Relaxed surfaces of AuBa2LuO4 (P4/mmm)

Miller indices refer to the conventional cell with roughly a = 4.3 Å, c = 8.4 Å. A slab's termination, or an adsorbate's site, needn't be the most stable one. Unless it was free, the lattice is the bulk crystal's, which may come from another functional.

A (110) slab (4 Au, 8 Ba, 4 Lu and 16 O atoms), relaxed in r2SCAN with the first 14 atoms held:
32
Lattice="6.0423 0 0 0 8.4389 0 0 0 27.8846" pbc="T T F"
Au 0 0 12.432
O 0 1.989 12.432
Ba 3.021 2.346 12.432
Lu 0 4.219 12.432
Ba 3.021 6.093 12.432
O 0 6.45 12.432
O 1.511 4.219 13.942
O 4.532 4.219 13.942
Au 3.021 0 15.453
O 3.021 1.989 15.453
Ba 0 2.346 15.453
Lu 3.021 4.219 15.453
Ba 0 6.093 15.453
O 3.021 6.45 15.453
O 5.094 4.219 8.439
Lu 3.216 4.219 9.409
Ba 0.019 2.264 9.546
Ba 0.019 6.175 9.546
Au 2.994 0 9.594
O 2.974 2.013 9.603
O 2.974 6.426 9.603
O 1.322 4.219 10.666
O 4.286 4.219 11.15
O 1.265 4.219 16.734
O 4.343 4.219 17.218
Au 6.016 0 18.291
O 5.995 2.013 18.281
Ba 3.04 2.264 18.339
Ba 3.04 6.175 18.339
O 5.995 6.426 18.281
Lu 0.195 4.219 18.475
O 2.073 4.219 19.446

A (110) slab (4 Au, 8 Ba, 4 Lu and 16 O atoms), relaxed in r2SCAN with the first 16 atoms held:
32
Lattice="6.0423 0 0 0 8.4389 0 0 0 26.3741" pbc="T T F"
O 1.511 4.219 10.921
O 4.532 4.219 10.921
Au 0 0 12.432
O 0 1.989 12.432
Ba 3.021 2.346 12.432
Lu 0 4.219 12.432
Ba 3.021 6.093 12.432
O 0 6.45 12.432
O 1.511 4.219 13.942
O 4.532 4.219 13.942
Au 3.021 0 15.453
O 3.021 1.989 15.453
Ba 0 2.346 15.453
Lu 3.021 4.219 15.453
Ba 0 6.093 15.453
O 3.021 6.45 15.453
O 1.289 4.219 8.162
O 4.754 4.219 8.162
Ba 0 2.389 9.274
Lu 3.021 4.219 9.325
Ba 0 6.05 9.274
Au 3.021 0 9.794
O 3.021 1.982 9.796
O 3.021 6.457 9.796
O 1.557 4.219 17.146
O 4.485 4.219 17.146
Ba 3.021 2.123 18.171
Ba 3.021 6.315 18.171
Au 0 0 18.338
O 0 2.027 18.355
O 0 6.412 18.355
Lu 0 4.219 18.49

A (100) slab (6 Au, 12 Ba, 6 Lu and 24 O atoms), relaxed in r2SCAN:
48
Lattice="4.2726 0 0 0 16.8778 0 0 0 28.6177" pbc="T T F"
O 0 4.219 7.78
Ba 2.136 2.36 8.173
Ba 2.136 6.079 8.173
O 0 1.988 9.796
O 0 6.451 9.796
O 2.136 4.219 9.949
Lu 0 4.219 10.038
Au 0 8.461 10.088
Lu 0 12.658 10.07
O 2.136 12.658 10.135
Au 0 16.856 10.088
O 0 10.413 10.396
O 0 14.903 10.396
Ba 2.136 10.731 12.003
Ba 2.136 14.586 12.003
O 0 4.219 12.143
O 0 12.658 12.144
Ba 2.136 2.314 12.336
Ba 2.136 6.125 12.336
O 0 1.985 14.113
O 0 6.454 14.113
O 2.136 4.219 14.222
Au 0 0 14.309
Au 0 8.439 14.309
Lu 0 12.658 14.266
Lu 0 4.219 14.352
O 2.136 12.658 14.396
O 0 10.424 14.505
O 0 14.893 14.505
Ba 2.136 10.753 16.282
Ba 2.136 14.564 16.282
O 0 4.219 16.473
O 0 12.658 16.475
Ba 2.136 2.292 16.615
Ba 2.136 6.147 16.615
O 0 1.974 18.221
O 0 6.465 18.221
Au 0 0.022 18.53
Lu 0 4.219 18.547
O 2.136 4.219 18.483
Au 0 8.417 18.53
Lu 0 12.658 18.58
O 2.136 12.658 18.669
O 0 10.427 18.822
O 0 14.89 18.822
Ba 2.136 10.799 20.444
Ba 2.136 14.518 20.444
O 0 12.658 20.837

A (101) slab (3 Au, 6 Ba, 3 Lu and 12 O atoms), relaxed in r2SCAN with the first 8 atoms held:
24
Lattice="4.2726 0 0 0 9.4589 0 0 0 26.228" pbc="T T F"
O 0 3.825 11.712
Ba 2.136 8.657 11.764
O 0 0.87 12.61
Au 0 5.599 12.61
Ba 2.136 2.541 13.456
O 0 7.373 13.509
Lu 0 9.363 14.516
O 2.136 9.363 14.516
Ba 2.136 0.717 8.29
O 0 2.243 8.524
O 0 5.532 8.514
Ba 2.136 4.389 9.142
Au 0 7.336 9.226
O 0 9.204 9.987
Lu 0 1.899 10.657
O 2.136 1.761 10.75
Ba 2.136 6.596 15.18
O 0 1.828 15.671
Au 0 3.743 16.19
O 0 8.602 16.63
O 0 5.673 16.675
Ba 2.136 0.634 17.104
Lu 0 7.178 18.077
O 2.136 7.607 18.452

A (201) slab (10 Au, 20 Ba, 10 Lu and 40 O atoms), relaxed in r2SCAN with the first 30 atoms held:
80
Lattice="8.5451 0 0 0 17.4102 0 0 0 26.1548" pbc="T T F"
Au 0 7.132 11.466
Au 4.273 7.132 11.466
Ba 2.136 0.702 12.042
Ba 6.409 0.702 12.042
O 0 9.06 11.954
O 4.273 9.06 11.954
O 0 2.518 12.502
O 4.273 2.518 12.502
Lu 0 11.223 12.502
O 2.136 11.223 12.502
Lu 4.273 11.223 12.502
O 6.409 11.223 12.502
Ba 2.136 4.334 12.961
Ba 6.409 4.334 12.961
O 0 13.385 13.049
O 4.273 13.385 13.049
Au 0 15.313 13.537
Au 4.273 15.313 13.537
O 0 17.241 14.025
O 4.273 17.241 14.025
Ba 2.136 8.883 14.113
Ba 6.409 8.883 14.113
Lu 0 1.993 14.573
O 2.136 1.993 14.573
Lu 4.273 1.993 14.573
O 6.409 1.993 14.573
O 0 10.699 14.573
O 4.273 10.699 14.573
Ba 2.136 12.514 15.032
Ba 6.409 12.514 15.032
Ba 2.136 1.776 8.113
O 0.272 3.716 8.316
O 4 3.716 8.316
O 2.136 12.039 8.305
O 6.409 12.024 8.304
Ba 6.409 4.686 8.543
Lu 4.275 12.55 8.571
Lu 8.542 12.55 8.571
Ba 2.136 5.297 9.131
O 4.293 14.323 9.592
O 8.525 14.323 9.592
Au 0.144 16.319 9.733
Au 4.129 16.319 9.733
O 0.353 0.868 9.921
O 3.92 0.868 9.921
Ba 2.136 9.945 10.172
Ba 6.409 9.93 10.172
O 0 11.444 10.284
O 4.273 11.444 10.284
Lu 4.274 2.97 10.401
O 6.409 3.049 10.403
Lu 8.544 2.97 10.401
O 2.136 3.153 10.52
O 4.276 5.219 10.951
O 8.542 5.219 10.951
Ba 2.136 13.827 11.248
Ba 6.409 13.83 11.239
O 0.049 4.315 14.759
O 4.224 4.315 14.759
Au 4.381 6.17 15.417
Au 8.437 6.17 15.417
O 4.596 8.065 16.019
O 8.222 8.065 16.019
Ba 6.409 17.05 16.409
Ba 2.136 17.096 16.444
O 2.136 9.988 16.485
Lu 0.049 10.313 16.62
Lu 4.223 10.313 16.62
O 0.01 12.343 16.744
O 4.263 12.343 16.744
O 0.002 2.156 16.765
O 4.271 2.156 16.765
Ba 6.409 3.38 16.832
Ba 2.136 3.475 16.774
O 6.409 9.973 17.03
Au 0.002 14.327 17.018
Au 4.271 14.327 17.018
O 4.274 16.247 17.345
O 8.544 16.247 17.345
Ba 6.409 7.712 17.668
